Relaxed crystal structures

MnRhPtZn (F-43m), relaxed in r2SCAN:
{"group": "F-43m", "cell": {"a": 6.074}, "sites": [["Rh", "4c", 0.25, 0.25, 0.25], ["Pt", "4d", 0.75, 0.75, 0.75], ["Mn", "4a", 0, 0, 0], ["Zn", "4b", 0.5, 0.5, 0.5]]}

Rh2CrSn (Fm-3m), relaxed in r2SCAN:
{"group": "Fm-3m", "cell": {"a": 6.252}, "sites": [["Rh", "8c", 0.25, 0.25, 0.25], ["Cr", "4a", 0, 0, 0], ["Sn", "4b", 0.5, 0.5, 0.5]]}

Mn4Rh3Au (I4/mmm), relaxed in r2SCAN:
{"group": "I4/mmm", "cell": {"a": 5.602, "c": 7.285}, "sites": [["Mn", "8f", 0.25, 0.25, 0.25], ["Rh", "2a", 0, 0, 0], ["Rh", "4c", 0, 0.5, 0], ["Au", "2b", 0, 0, 0.5]]}

MnRhPtZn (P4mm), relaxed in r2SCAN:
{"group": "P4mm", "cell": {"a": 3.052, "c": 6.025}, "sites": [["Mn", "1a", 0, 0, 0], ["Pt", "1b", 0.5, 0.5, 0.2626], ["Zn", "1a", 0, 0, 0.5158], ["Rh", "1b", 0.5, 0.5, 0.7539]]}

MnRhPtZn (P4mm), relaxed in PBEsol:
{"group": "P4mm", "cell": {"a": 2.979, "c": 6.12}, "sites": [["Mn", "1a", 0, 0, 0], ["Pt", "1b", 0.5, 0.5, 0.2633], ["Zn", "1a", 0, 0, 0.5163], ["Rh", "1b", 0.5, 0.5, 0.7576]]}

FeRhPtCu (F-43m), relaxed in r2SCAN:
{"group": "F-43m", "cell": {"a": 5.971}, "sites": [["Fe", "4a", 0, 0, 0], ["Rh", "4c", 0.25, 0.25, 0.25], ["Pt", "4d", 0.75, 0.75, 0.75], ["Cu", "4b", 0.5, 0.5, 0.5]]}

FeRhPtCu (P4mm), relaxed in r2SCAN:
{"group": "P4mm", "cell": {"a": 3.036, "c": 5.802}, "sites": [["Fe", "1a", 0, 0, 0], ["Pt", "1b", 0.5, 0.5, 0.2599], ["Cu", "1a", 0, 0, 0.5125], ["Rh", "1b", 0.5, 0.5, 0.7607]]}

FeRhPtCu (P4mm), relaxed in r2SCAN:
{"group": "P4mm", "cell": {"a": 4.287, "c": 11.644}, "sites": [["Fe", "2c", 0.5, 0, 0], ["Pt", "1a", 0, 0, 0.1281], ["Pt", "1b", 0.5, 0.5, 0.1279], ["Cu", "2c", 0.5, 0, 0.2543], ["Rh", "1a", 0, 0, 0.3782], ["Rh", "1b", 0.5, 0.5, 0.3776], ["Fe", "2c", 0.5, 0, 0.499], ["Pt", "1a", 0, 0, 0.6259], ["Rh", "1b", 0.5, 0.5, 0.6254], ["Cu", "2c", 0.5, 0, 0.7507], ["Rh", "1a", 0, 0, 0.877], ["Pt", "1b", 0.5, 0.5, 0.8752]]}
